Relaxed structures: R-3m B13C2(01-12) on Pmmn Ag3Sn(001)

4 cells of B13C2(01-12) on 4 of Ag3Sn(001), with [2-312] along [210]; the film is strained by +3.1% and −4.8% in the plane and +0.2% along its normal. The learned potential PET-MAD placed the film on the substrate, for up to three pairs of terminations. DFT then relaxed up to 6 Å on each side of the interface, with the rest of the substrate held and the rest of the film rigid, and the same atoms of each slab alone.

The interface (72 Ag, 156 B, 24 C and 24 Sn atoms), relaxed in r2SCAN+rVV10:
276
Lattice="9.527 6.0215 0 -9.527 6.0215 0 0 0 40.32" pbc="T T F"
Sn -7.144 6.023 7.292
Sn -2.381 6.023 7.292
Sn 2.383 6.023 7.292
Sn 7.146 6.023 7.292
Ag -2.38 3.011 7.525
Ag 2.384 3.011 7.525
Ag -2.38 9.032 7.525
Ag 2.384 9.032 7.525
Ag 0.004 1.472 8.167
Ag -4.762 4.548 8.171
Ag 0.002 4.548 8.171
Ag 4.765 4.548 8.171
Ag -4.76 7.494 8.167
Ag 0.004 7.494 8.167
Ag 4.767 7.494 8.167
Ag 0.002 10.569 8.171
Ag -7.145 4.544 9.922
Ag -2.381 4.544 9.922
Ag 2.382 4.544 9.922
Ag 7.146 4.544 9.922
Ag -7.144 7.495 9.92
Ag -2.381 7.495 9.92
Ag 2.383 7.495 9.92
Ag 7.146 7.495 9.92
Ag -4.765 6.021 10.722
Ag -0.002 6.021 10.722
Ag 4.762 6.021 10.722
Ag 9.525 6.021 10.722
Sn 0 3.009 10.778
Sn -4.764 9.031 10.778
Sn 0 9.031 10.778
Sn 4.763 9.031 10.778
Ag -2.382 3.011 12.528
Ag 2.382 3.011 12.528
Sn -7.145 6.021 12.502
Sn -2.382 6.021 12.502
Sn 2.382 6.021 12.502
Sn 7.145 6.021 12.502
Ag -2.382 9.032 12.528
Ag 2.382 9.032 12.528
Ag 0 1.505 13.374
Ag -4.763 4.517 13.374
Ag 0 4.517 13.374
Ag 4.763 4.517 13.374
Ag -4.764 7.526 13.374
Ag 0 7.526 13.374
Ag 4.763 7.526 13.374
Ag 0 10.538 13.374
Ag -2.382 1.506 15.059
Ag 2.382 1.506 15.059
Ag -7.145 4.516 15.059
Ag -2.382 4.516 15.059
Ag 2.382 4.516 15.059
Ag 7.145 4.516 15.059
Ag -2.382 7.527 15.059
Ag 2.382 7.527 15.059
Ag 0 0 15.905
Sn -4.763 3.011 15.93
Sn 0 3.011 15.93
Sn 4.764 3.011 15.93
Ag -4.763 6.021 15.905
Ag 0 6.021 15.905
Ag 4.764 6.021 15.905
Sn 0 9.032 15.93
Ag 2.401 2.884 17.626
Sn 2.336 6.211 17.57
Ag -2.359 3.025 17.74
Sn -7.163 5.973 17.722
Sn 7.19 6.096 17.708
Ag -2.379 9.042 17.74
Ag 2.325 9.076 17.784
Sn -2.301 5.997 17.912
Ag -4.751 4.443 18.44
Ag 0.03 4.375 18.368
Ag 4.872 4.59 18.392
Ag -4.716 7.415 18.376
Ag 4.75 7.57 18.446
Ag 0.017 1.538 18.607
Ag -0.061 7.692 18.648
Ag -0.033 10.611 18.573
Ag 2.481 4.696 19.772
Ag -2.469 1.605 20.355
Ag -7.157 7.254 20.419
Ag 2.269 10.471 20.418
Ag 6.928 4.727 20.458
Ag 2.18 7.544 20.541
Ag -2.37 4.364 20.599
Sn -4.927 8.901 20.632
Ag 0 5.751 20.683
Ag -4.662 5.921 20.794
Ag -2.308 7.341 20.802
Ag 4.6 6.161 20.903
Ag -0.175 0.183 21.017
Sn 4.546 8.976 21.039
Sn -0.359 9.462 21.159
Sn 1.336 3.353 21.714
B -1.988 2.135 22.548
B -6.768 5.128 22.584
B 0.405 6.632 22.64
B 5.134 3.588 22.654
B -0.495 2.953 22.895
B -1.959 3.802 22.855
B 6.616 4.442 22.853
B 5.177 5.304 22.88
B -5.323 5.976 22.921
B -6.777 6.84 22.857
B 1.857 7.466 22.877
B 0.396 8.338 22.917
C -2.355 7.565 23.09
C 0.005 0.035 23.21
C -4.746 3.072 23.17
C 2.384 4.528 23.281
B -0.757 1.357 23.578
B -3.231 2.859 23.598
B -5.513 4.383 23.619
B 3.91 4.352 23.617
B -8.021 5.853 23.601
B 1.646 5.883 23.613
B -0.863 7.349 23.615
B -3.115 8.863 23.578
B -2.849 6.49 23.902
B -0.763 4.258 24.046
B 6.392 5.758 24.018
B -5.545 7.279 24.028
B 4.273 8.004 23.974
B 1.631 8.769 24.042
B -0.509 10.991 23.98
B -0.062 5.788 24.117
B 7.07 7.306 24.067
B -4.818 8.794 24.137
B 2.31 10.309 24.095
B 2.013 3.569 24.282
B -2.488 4.185 24.519
B -4.75 5.691 24.536
B 4.673 5.673 24.544
B -7.271 7.174 24.548
B 2.409 7.186 24.526
B -2.353 10.191 24.51
B -0.004 2.663 24.559
B -0.101 8.666 24.573
C -3.22 5.551 24.938
C 1.5 2.461 25.019
C 3.935 7.024 24.966
C -0.838 10.014 24.977
B -1.224 1.637 25.34
B -2.754 2.573 25.297
B 4.436 4.066 25.329
B -5.954 4.649 25.349
B -7.495 5.564 25.306
B -0.344 7.075 25.325
B -3.55 9.156 25.342
B 1.202 6.153 25.359
B -1.24 3.457 25.556
B 5.944 4.962 25.551
B -5.994 6.465 25.557
B 1.17 7.965 25.563
B 1.8 3.188 26.42
B -2.954 6.213 26.384
B 4.19 7.718 26.393
B -0.58 10.722 26.395
B -0.621 0.507 26.588
B -3.833 2.584 26.624
B -5.378 3.521 26.594
B 3.319 4.084 26.623
B 1.77 5.023 26.593
B -8.599 5.592 26.619
B -1.447 7.091 26.63
B -2.987 8.036 26.596
C -0.944 4.151 26.965
C 6.205 5.657 26.964
C -5.709 7.163 26.963
C 1.441 8.67 26.97
B 3.065 2.483 27.409
B 0.591 3.984 27.422
B -1.698 5.494 27.409
B 7.736 5.49 27.422
B -4.173 6.995 27.422
B 5.447 7 27.409
B 2.973 8.5 27.422
B 0.684 10.01 27.409
B 0.655 0.853 27.821
B -4.109 3.864 27.821
B 3.037 5.369 27.821
B -1.727 8.38 27.821
B 1.352 2.417 27.942
B -1.381 3.139 27.882
B 5.764 4.645 27.882
B -3.412 5.428 27.942
B -6.145 6.15 27.882
B 3.734 6.933 27.942
B 1.001 7.656 27.882
B -1.03 9.944 27.942
B -3.345 2.296 28.338
B 3.8 3.802 28.338
B -8.109 5.307 28.338
B -0.963 6.813 28.338
B -1.057 0.791 28.351
B -5.821 3.801 28.351
B 1.325 5.307 28.351
B -3.439 8.318 28.351
C -1.823 2.121 28.797
C 5.322 3.627 28.797
C -6.586 5.132 28.797
C 0.559 6.637 28.797
B 1.075 3.709 29.143
B 8.22 5.214 29.143
B -3.689 6.719 29.143
B 3.456 8.225 29.143
B 2.626 2.755 29.175
B -2.137 5.766 29.175
B 5.008 7.271 29.175
B 0.244 10.282 29.175
B -4.569 3.086 29.357
B 2.576 4.592 29.357
B -9.333 6.097 29.357
B -2.188 7.603 29.357
B -1.531 2.806 30.199
B 5.614 4.311 30.199
B -6.295 5.817 30.199
B 0.851 7.322 30.199
B -0.025 3.708 30.446
B -1.552 4.638 30.404
B 7.12 5.214 30.446
B 5.594 6.144 30.404
B -4.789 6.719 30.446
B -6.315 7.649 30.404
B 2.357 8.225 30.446
B 0.83 9.154 30.404
C 0.489 0.791 30.747
C -4.275 3.802 30.747
C 2.871 5.307 30.747
C -1.893 8.318 30.747
B -0.27 2.089 31.192
B -2.779 3.614 31.171
B -5.034 5.1 31.192
B 4.366 5.119 31.171
B -7.543 6.625 31.171
B 2.111 6.605 31.192
B -0.397 8.13 31.171
B -2.652 9.616 31.192
B -2.019 1.976 31.696
B 5.126 3.481 31.696
B -6.783 4.987 31.696
B -0.318 4.988 31.661
B 0.363 6.492 31.696
B 6.827 6.494 31.661
B -5.082 7.999 31.661
B 2.063 9.505 31.661
B 2.61 4.347 31.799
B -2.154 7.358 31.799
B 4.992 8.863 31.799
B 0.228 11.874 31.799
B 2.734 1.906 32.189
B 0.507 3.417 32.179
B -2.03 4.917 32.189
B 7.652 4.922 32.179
B -4.257 6.427 32.179
B 5.116 6.423 32.189
B 2.888 7.933 32.179
B 0.352 9.433 32.189
C 2.005 3.228 32.403
C -2.759 6.239 32.403
C 4.387 7.744 32.403
C -0.377 10.755 32.403
B -0.82 2.499 32.787
B -2.226 3.305 32.791
B 6.325 4.004 32.787
B 4.919 4.811 32.791
B -5.584 5.51 32.787
B -6.99 6.316 32.791
B 1.561 7.015 32.787
B 0.156 7.821 32.791
B -0.813 4.092 33.051
B 6.332 5.597 33.051
B -5.577 7.103 33.051
B 1.568 8.608 33.051

The strained slab of R-3m B13C2(01-12) alone (156 B and 24 C atoms), relaxed in r2SCAN+rVV10:
180
Lattice="9.527 6.0215 0 -9.527 6.0215 0 0 0 24" pbc="T T F"
B -1.836 2.08 6.862
B 5.309 3.585 6.862
B -6.599 5.09 6.862
B 0.546 6.596 6.862
B -0.377 2.898 7.043
B 6.769 4.403 7.043
B -5.14 5.908 7.043
B 2.005 7.414 7.043
B -1.866 3.678 7.066
B 5.28 5.184 7.066
B -6.629 6.689 7.066
B 0.517 8.194 7.066
C 2.35 4.369 7.489
C -2.413 7.38 7.489
C 4.732 8.885 7.489
C -0.031 11.896 7.489
B 1.296 3.306 7.6
B -3.467 6.317 7.6
B 3.678 7.823 7.6
B -1.086 10.834 7.6
B -3.238 2.763 7.688
B 3.907 4.268 7.688
B -8.001 5.773 7.688
B -0.856 7.278 7.688
B -0.703 1.243 7.827
B -5.466 4.254 7.827
B 1.68 5.759 7.827
B -3.084 8.77 7.827
B -0.745 4.255 8.222
B -0.037 5.743 8.247
B 6.4 5.76 8.222
B 7.109 7.248 8.247
B -5.508 7.265 8.222
B -4.8 8.754 8.247
B 1.637 8.771 8.222
B 2.345 10.259 8.247
B -2.481 4.201 8.627
B 4.665 5.707 8.627
B -7.244 7.212 8.627
B -0.099 8.717 8.627
B 0.031 2.608 8.779
B -4.733 5.619 8.779
B 2.412 7.125 8.779
B -2.351 10.135 8.779
C 1.543 2.53 9.056
C -3.22 5.541 9.056
C 3.925 7.046 9.056
C -0.838 10.057 9.056
B -2.746 2.562 9.434
B 4.399 4.068 9.434
B -7.509 5.573 9.434
B -0.364 7.079 9.434
B -1.22 1.603 9.523
B -5.984 4.614 9.523
B 1.162 6.119 9.523
B -3.602 9.13 9.523
B -1.244 3.451 9.701
B 5.902 4.956 9.701
B -6.007 6.461 9.701
B 1.138 7.967 9.7
B 1.82 3.205 10.481
B -2.943 6.216 10.481
B 4.202 7.721 10.481
B -0.562 10.732 10.481
B -0.62 0.493 10.739
B -3.831 2.567 10.746
B -5.383 3.504 10.739
B 3.314 4.072 10.746
B 1.762 5.009 10.739
B -8.595 5.577 10.746
B -1.449 7.083 10.746
B -3.001 8.02 10.739
C -0.947 4.144 11.092
C 6.198 5.65 11.092
C -5.711 7.155 11.092
C 1.435 8.661 11.092
B 3.061 2.473 11.528
B 0.587 3.974 11.541
B -1.702 5.484 11.528
B 7.732 5.479 11.541
B -4.177 6.985 11.541
B 5.443 6.989 11.528
B 2.968 8.49 11.541
B 0.68 10 11.528
B 0.651 0.843 11.94
B -4.113 3.854 11.94
B 3.033 5.359 11.94
B -1.731 8.37 11.94
B -1.385 3.129 12.001
B 5.76 4.634 12.001
B -6.149 6.14 12.001
B 0.997 7.645 12.001
B 1.348 2.407 12.06
B -3.416 5.417 12.06
B 3.73 6.923 12.06
B -1.034 9.934 12.06
B -1.061 0.78 12.469
B -3.349 2.286 12.457
B -5.825 3.791 12.469
B 3.796 3.791 12.457
B -8.113 5.297 12.457
B 1.321 5.296 12.469
B -0.967 6.802 12.457
B -3.443 8.307 12.469
C -1.827 2.111 12.915
C 5.318 3.616 12.915
C -6.59 5.122 12.915
C 0.555 6.627 12.915
B 2.622 2.745 13.293
B 1.07 3.698 13.261
B 8.216 5.204 13.261
B -2.141 5.756 13.293
B -3.693 6.709 13.261
B 5.004 7.261 13.293
B 3.452 8.214 13.261
B 0.24 10.272 13.293
B -4.574 3.076 13.476
B 2.572 4.581 13.476
B -9.337 6.087 13.476
B -2.192 7.592 13.476
B -1.535 2.796 14.317
B 5.61 4.301 14.317
B -6.299 5.806 14.317
B 0.847 7.312 14.317
B -1.556 4.628 14.523
B 5.59 6.133 14.523
B -6.319 7.638 14.523
B 0.826 9.144 14.523
B -0.029 3.698 14.565
B 7.116 5.203 14.565
B -4.793 6.709 14.565
B 2.352 8.214 14.565
C 0.485 0.781 14.866
C -4.279 3.792 14.866
C 2.867 5.297 14.866
C -1.897 8.308 14.866
B -0.274 2.079 15.311
B -2.783 3.603 15.29
B -5.038 5.09 15.311
B 4.362 5.109 15.29
B -7.547 6.614 15.29
B 2.107 6.595 15.311
B -0.401 8.12 15.29
B -2.656 9.606 15.311
B -2.023 1.966 15.814
B 5.122 3.471 15.814
B -6.787 4.976 15.814
B -0.323 4.978 15.78
B 0.358 6.482 15.814
B 6.823 6.483 15.78
B -5.086 7.989 15.78
B 2.059 9.494 15.78
B 2.606 4.337 15.918
B -2.158 7.347 15.918
B 4.988 8.853 15.918
B 0.224 11.864 15.918
B 2.73 1.896 16.308
B 0.503 3.406 16.298
B -2.034 4.907 16.308
B 7.648 4.912 16.298
B -4.261 6.417 16.298
B 5.111 6.412 16.308
B 2.884 7.922 16.298
B 0.348 9.423 16.308
C 2.001 3.218 16.522
C -2.763 6.228 16.522
C 4.383 7.734 16.522
C -0.381 10.745 16.522
B -0.824 2.488 16.906
B -2.23 3.295 16.91
B 4.915 4.8 16.91
B -5.588 5.499 16.906
B -6.994 6.306 16.91
B 1.557 7.004 16.906
B 0.151 7.811 16.91
B -3.206 10.015 16.906
B -0.817 4.082 17.17
B 6.328 5.587 17.17
B -5.581 7.092 17.17
B 1.564 8.598 17.17

The interface (72 Ag, 156 B, 24 C and 24 Sn atoms), relaxed in r2SCAN+rVV10:
276
Lattice="9.527 6.0215 0 -9.527 6.0215 0 0 0 40.32" pbc="T T F"
Sn -7.144 6.023 7.302
Sn -2.381 6.023 7.302
Sn 2.383 6.023 7.302
Sn 7.146 6.023 7.302
Ag -2.38 3.011 7.535
Ag 2.384 3.011 7.535
Ag -2.38 9.032 7.535
Ag 2.384 9.032 7.535
Ag 0.004 1.472 8.177
Ag -4.762 4.548 8.181
Ag 0.002 4.548 8.181
Ag 4.765 4.548 8.181
Ag -4.76 7.494 8.177
Ag 0.004 7.494 8.177
Ag 4.767 7.494 8.177
Ag 0.002 10.569 8.181
Ag -7.145 4.544 9.932
Ag -2.381 4.544 9.932
Ag 2.382 4.544 9.932
Ag 7.146 4.544 9.932
Ag -7.144 7.495 9.93
Ag -2.381 7.495 9.93
Ag 2.383 7.495 9.93
Ag 7.146 7.495 9.93
Ag -4.765 6.021 10.732
Ag -0.002 6.021 10.732
Ag 4.762 6.021 10.732
Ag 9.525 6.021 10.732
Sn 0 3.009 10.787
Sn -4.764 9.031 10.787
Sn 0 9.031 10.787
Sn 4.763 9.031 10.787
Ag -2.382 3.011 12.537
Ag 2.382 3.011 12.537
Sn -7.145 6.021 12.512
Sn -2.382 6.021 12.512
Sn 2.382 6.021 12.512
Sn 7.145 6.021 12.512
Ag -2.382 9.032 12.537
Ag 2.382 9.032 12.537
Ag 0 1.505 13.383
Ag -4.763 4.517 13.383
Ag 0 4.517 13.383
Ag 4.763 4.517 13.383
Ag -4.764 7.526 13.383
Ag 0 7.526 13.383
Ag 4.763 7.526 13.383
Ag 0 10.538 13.383
Ag -2.382 1.506 15.068
Ag 2.382 1.506 15.068
Ag -7.145 4.516 15.068
Ag -2.382 4.516 15.068
Ag 2.382 4.516 15.068
Ag 7.145 4.516 15.068
Ag -2.382 7.527 15.068
Ag 2.382 7.527 15.068
Ag 0 0 15.914
Sn -4.763 3.011 15.94
Sn 0 3.011 15.94
Sn 4.764 3.011 15.94
Ag -4.763 6.021 15.914
Ag 0 6.021 15.914
Ag 4.764 6.021 15.914
Sn 0 9.032 15.94
Sn -2.402 5.972 17.639
Sn 7.114 6.095 17.633
Ag 2.368 9.101 17.621
Ag 2.365 2.975 17.676
Sn -7.124 6.094 17.736
Ag -2.311 8.979 17.723
Ag -2.389 3.066 17.763
Sn 2.463 5.952 17.793
Ag 0.076 7.438 18.4
Ag 4.74 7.599 18.413
Ag 0.01 10.586 18.401
Ag -0.056 1.5 18.534
Ag 4.864 4.342 18.492
Ag -0.005 4.543 18.492
Ag -4.729 7.544 18.488
Ag -4.825 4.475 18.667
Ag 7.368 4.781 20.112
Ag 2.477 4.336 20.202
Ag -2.299 7.308 20.221
Ag 2.563 7.773 20.152
Ag 2.145 10.671 20.215
Ag 2.231 1.458 20.329
Ag 6.862 7.693 20.255
Ag -2.582 4.492 20.377
Ag 4.645 5.84 20.731
Sn -0.11 8.779 20.765
Ag -4.819 6.362 20.942
Sn -0.072 3.218 21
Ag 0.744 6.075 21.362
Sn -4.053 9.169 21.358
Ag -0.543 0.606 21.5
Sn -5.267 3.666 21.544
B 2.107 2.972 22.156
B -2.582 5.894 22.217
B -0.301 10.542 22.232
B -1.134 5.05 22.296
B 6.043 6.657 22.3
B 4.502 7.461 22.255
B -5.966 8.079 22.273
B 1.321 9.711 22.335
B 3.463 3.87 22.436
B -3.552 2.288 22.547
B -8.408 5.354 22.525
B -1.153 6.834 22.457
B -0.526 2.178 23.319
B -5.279 5.169 23.289
B 1.786 6.75 23.299
B -2.962 9.737 23.277
B -5.334 6.946 23.442
B 3.307 7.55 23.439
B 0.994 3.029 23.466
B -0.567 3.93 23.492
B 6.571 5.485 23.454
B -3.759 6.048 23.458
B 1.811 8.507 23.466
B -1.456 10.554 23.459
C 3.833 4.646 23.743
C -3.255 3.148 23.799
C -8.022 6.161 23.78
C -0.925 7.659 23.765
B 3.061 5.97 24.226
B -1.708 8.986 24.233
B 0.742 1.458 24.265
B -1.751 2.912 24.305
B -4.02 4.477 24.276
B 5.363 4.46 24.282
B -6.506 5.916 24.282
B 0.594 7.488 24.297
B 3.488 3.621 24.715
B 0.695 4.327 24.679
B 7.823 5.824 24.683
B 1.365 5.878 24.747
B -1.303 6.637 24.726
B -4.069 7.338 24.668
B 5.849 8.136 24.733
B 3.068 8.84 24.696
B 1.103 11.149 24.724
B -0.98 1.329 24.773
B -5.738 4.345 24.78
B -3.396 8.886 24.759
B 1.483 2.761 25.187
B -1.015 4.227 25.215
B 6.122 5.746 25.199
B -3.286 5.777 25.185
B -5.773 7.235 25.194
B 3.832 7.264 25.167
B 1.365 8.766 25.207
B -0.931 10.275 25.167
C 3.012 2.584 25.599
C -1.754 5.594 25.607
C 5.363 7.104 25.603
C 0.604 10.125 25.602
B 0.295 1.704 26.008
B -1.269 2.64 25.99
B 5.859 4.162 25.977
B -4.471 4.722 26.017
B -6.028 5.655 25.985
B 2.649 6.214 25.993
B 1.095 7.176 25.982
B -2.114 9.226 25.999
B 0.249 3.526 26.204
B 7.378 5.034 26.205
B -4.511 6.543 26.203
B 2.612 8.041 26.206
B 3.265 3.254 27.038
B -1.498 6.264 27.038
B 5.647 7.77 27.038
B 0.883 10.781 27.038
B 0.847 0.563 27.249
B -3.917 3.574 27.249
B 3.229 5.079 27.249
B -1.535 8.09 27.249
B -2.376 2.659 27.285
B 4.769 4.164 27.285
B -7.139 5.669 27.285
B 0.006 7.175 27.285
C 0.518 4.239 27.621
C 7.664 5.744 27.621
C -4.245 7.25 27.621
C 2.9 8.755 27.621
B 2.042 4.066 28.074
B -0.247 5.575 28.061
B -2.721 7.076 28.074
B 6.899 7.081 28.061
B -5.01 8.586 28.061
B 4.424 8.582 28.074
B 2.135 10.092 28.061
B -0.34 11.592 28.074
B 0.07 3.221 28.533
B -2.657 3.945 28.472
B 7.215 4.726 28.533
B 4.488 5.451 28.472
B -4.693 6.231 28.533
B -7.421 6.956 28.472
B 2.452 7.737 28.533
B -0.276 8.461 28.472
B 2.803 2.498 28.593
B -1.96 5.509 28.593
B 5.185 7.014 28.593
B 0.421 10.025 28.593
B 0.41 0.846 28.998
B -1.887 2.368 28.975
B -4.353 3.857 28.998
B 5.258 3.873 28.975
B -6.651 5.378 28.975
B 2.792 5.362 28.998
B 0.495 6.884 28.975
B -1.972 8.373 28.998
C -0.364 2.173 29.417
C -5.127 5.184 29.417
C 2.018 6.689 29.417
C -2.745 9.7 29.417
B 4.077 2.833 29.814
B 2.55 3.779 29.78
B -0.687 5.844 29.814
B -2.213 6.79 29.78
B 6.458 7.349 29.814
B 4.932 8.295 29.78
B 1.695 10.36 29.814
B 0.168 11.306 29.78
B -3.104 3.155 30.037
B 4.041 4.66 30.037
B -7.868 6.165 30.037
B -0.723 7.671 30.037
B -0.058 2.931 30.784
B -4.821 5.941 30.784
B 2.324 7.447 30.784
B -2.439 10.457 30.784
B 1.428 3.804 31.045
B -0.086 4.697 31.004
B 7.059 6.202 31.004
B -3.336 6.815 31.045
B -4.85 7.707 31.004
B 3.81 8.321 31.045
B 2.295 9.213 31.004
B -0.954 11.331 31.045
C -2.819 3.898 31.443
C 4.326 5.404 31.443
C -7.582 6.909 31.443
C -0.437 8.415 31.443
B 1.164 2.193 31.796
B -3.6 5.203 31.796
B 3.546 6.709 31.796
B -1.218 9.72 31.796
B -1.294 3.645 31.866
B 5.851 5.151 31.866
B -6.058 6.656 31.866
B 1.088 8.161 31.866
B -0.597 2.095 32.206
B -5.36 5.106 32.206
B 1.785 6.611 32.206
B -2.979 9.622 32.206
B 1.175 5.039 32.296
B 8.32 6.544 32.296
B -3.589 8.05 32.296
B 3.557 9.555 32.296
B -2.948 2.851 32.469
B 4.198 4.357 32.469
B -7.711 5.862 32.469
B -0.566 7.367 32.469
B 1.968 3.511 32.672
B -0.518 5.029 32.711
B -2.796 6.522 32.672
B 6.628 6.534 32.711
B -5.281 8.04 32.711
B 4.349 8.027 32.672
B 1.864 9.545 32.711
B -0.414 11.038 32.672
C 3.425 3.233 33.039
C -1.338 6.244 33.039
C 5.807 7.749 33.039
C 1.044 10.76 33.039

The strained slab of R-3m B13C2(01-12) alone (156 B and 24 C atoms), relaxed in r2SCAN+rVV10:
180
Lattice="9.527 6.0215 0 -9.527 6.0215 0 0 0 24" pbc="T T F"
B 6.167 6.797 6.649
B -6.532 4.605 6.728
B -0.877 5.42 6.699
B 0.587 6.089 6.712
B -5.611 8.451 6.691
B -4.137 9.088 6.706
B 1.531 9.944 6.695
B 2.465 2.891 6.812
B -2.339 5.896 6.792
B 4.708 7.284 6.79
B 0.069 10.392 6.791
B -3.139 2.315 6.874
B -5.258 5.29 7.39
B 1.849 6.761 7.415
B -2.878 9.759 7.407
B -0.445 2.339 7.63
B -0.457 4.028 7.65
B 6.689 5.508 7.624
B -3.726 6.152 7.64
B -1.32 10.638 7.637
B 1.086 3.128 7.665
B -5.243 7.053 7.677
B 3.384 7.638 7.655
B 1.88 8.54 7.673
C -3.26 3.275 7.979
C 3.882 4.748 8.308
C -8.02 6.233 8.316
C -0.898 7.751 8.318
B 3.275 3.408 8.387
B -4.01 4.569 8.434
B -1.512 6.408 8.369
B 0.868 10.922 8.369
B 0.781 1.539 8.472
B -1.734 3.017 8.484
B 5.426 4.521 8.47
B -6.484 6.032 8.477
B 3.117 6.066 8.456
B 0.64 7.537 8.493
B 5.668 7.957 8.481
B -1.632 9.079 8.457
B 0.753 4.396 8.921
B 7.898 5.896 8.877
B -4.008 7.402 8.912
B 3.131 8.911 8.902
B -0.953 1.414 8.961
B -5.693 4.429 8.951
B 1.424 5.939 8.975
B -3.325 8.946 8.968
B 1.53 2.847 9.417
B -0.962 4.303 9.396
B -3.256 5.838 9.389
B 6.198 5.818 9.375
B -5.704 7.326 9.394
B 3.889 7.357 9.387
B 1.434 8.835 9.391
B -0.868 10.379 9.384
C 3.061 2.663 9.746
C -1.712 5.671 9.736
C 5.436 7.175 9.746
C 0.668 10.189 9.746
B 0.334 1.756 10.22
B -1.243 2.707 10.174
B 5.909 4.215 10.172
B -4.428 4.774 10.196
B -5.995 5.718 10.178
B 2.715 6.273 10.21
B 1.143 7.229 10.182
B -2.04 9.287 10.208
B 0.277 3.577 10.397
B 7.426 5.106 10.39
B -4.487 6.593 10.403
B 2.665 8.109 10.4
B 3.305 3.308 11.204
B -1.458 6.319 11.204
B 5.687 7.825 11.204
B 0.924 10.835 11.204
B 0.887 0.618 11.415
B -3.876 3.629 11.415
B 3.269 5.134 11.415
B -1.495 8.145 11.415
B -2.336 2.713 11.451
B 4.81 4.219 11.451
B -7.099 5.724 11.451
B 0.046 7.229 11.451
C 0.559 4.294 11.787
C 7.704 5.799 11.787
C -4.205 7.304 11.787
C 2.94 8.81 11.787
B 2.082 4.12 12.239
B -0.207 5.63 12.226
B -2.681 7.131 12.239
B 6.939 7.136 12.226
B -4.97 8.641 12.226
B 4.464 8.636 12.239
B 2.175 10.146 12.226
B -0.299 11.647 12.239
B -2.617 4 12.638
B 4.528 5.506 12.638
B -7.381 7.011 12.638
B -0.235 8.516 12.638
B 0.11 3.276 12.699
B 7.256 4.781 12.699
B -4.653 6.286 12.699
B 2.492 7.792 12.699
B 2.843 2.553 12.759
B -1.92 5.564 12.759
B 5.225 7.069 12.759
B 0.462 10.08 12.759
B -1.847 2.422 13.141
B 5.298 3.928 13.141
B -6.61 5.433 13.141
B 0.535 6.939 13.141
B 0.45 0.901 13.164
B -4.313 3.912 13.164
B 2.832 5.417 13.164
B -1.931 8.428 13.164
C -0.323 2.228 13.582
C -5.087 5.238 13.582
C 2.058 6.744 13.582
C -2.705 9.755 13.582
B 2.59 3.833 13.946
B -2.173 6.844 13.946
B 4.972 8.35 13.946
B 0.209 11.36 13.946
B 4.117 2.888 13.98
B -0.647 5.898 13.98
B 6.498 7.404 13.98
B 1.735 10.415 13.98
B -3.064 3.209 14.203
B 4.081 4.715 14.203
B -7.828 6.22 14.203
B -0.682 7.726 14.203
B -0.017 2.985 14.95
B -4.781 5.996 14.95
B 2.364 7.502 14.95
B -2.399 10.512 14.95
B 1.468 3.859 15.211
B -0.046 4.751 15.169
B 7.099 6.257 15.169
B -3.296 6.87 15.211
B -4.81 7.762 15.169
B 3.85 8.375 15.211
B 2.336 9.267 15.169
B -0.914 11.386 15.211
C -2.779 3.953 15.609
C 4.367 5.458 15.609
C -7.542 6.964 15.609
C -0.397 8.469 15.609
B 1.204 2.247 15.962
B -1.254 3.7 16.032
B 5.891 5.205 16.032
B -3.559 5.258 15.962
B -6.017 6.711 16.032
B 3.586 6.763 15.962
B 1.128 8.216 16.032
B -1.178 9.774 15.962
B -0.557 2.15 16.372
B -5.32 5.16 16.372
B 1.825 6.666 16.372
B -2.938 9.677 16.372
B 1.215 5.094 16.462
B 8.36 6.599 16.462
B -3.548 8.105 16.462
B 3.597 9.61 16.462
B -2.907 2.906 16.635
B 4.238 4.412 16.635
B -7.671 5.917 16.635
B -0.526 7.422 16.635
B 2.008 3.566 16.838
B -2.756 6.577 16.838
B 4.389 8.082 16.838
B -0.374 11.093 16.838
B -0.477 5.084 16.876
B 6.668 6.589 16.876
B -5.241 8.094 16.876
B 1.904 9.6 16.876
C 3.466 3.288 17.204
C -1.298 6.299 17.204
C 5.847 7.804 17.204
C 1.084 10.815 17.204
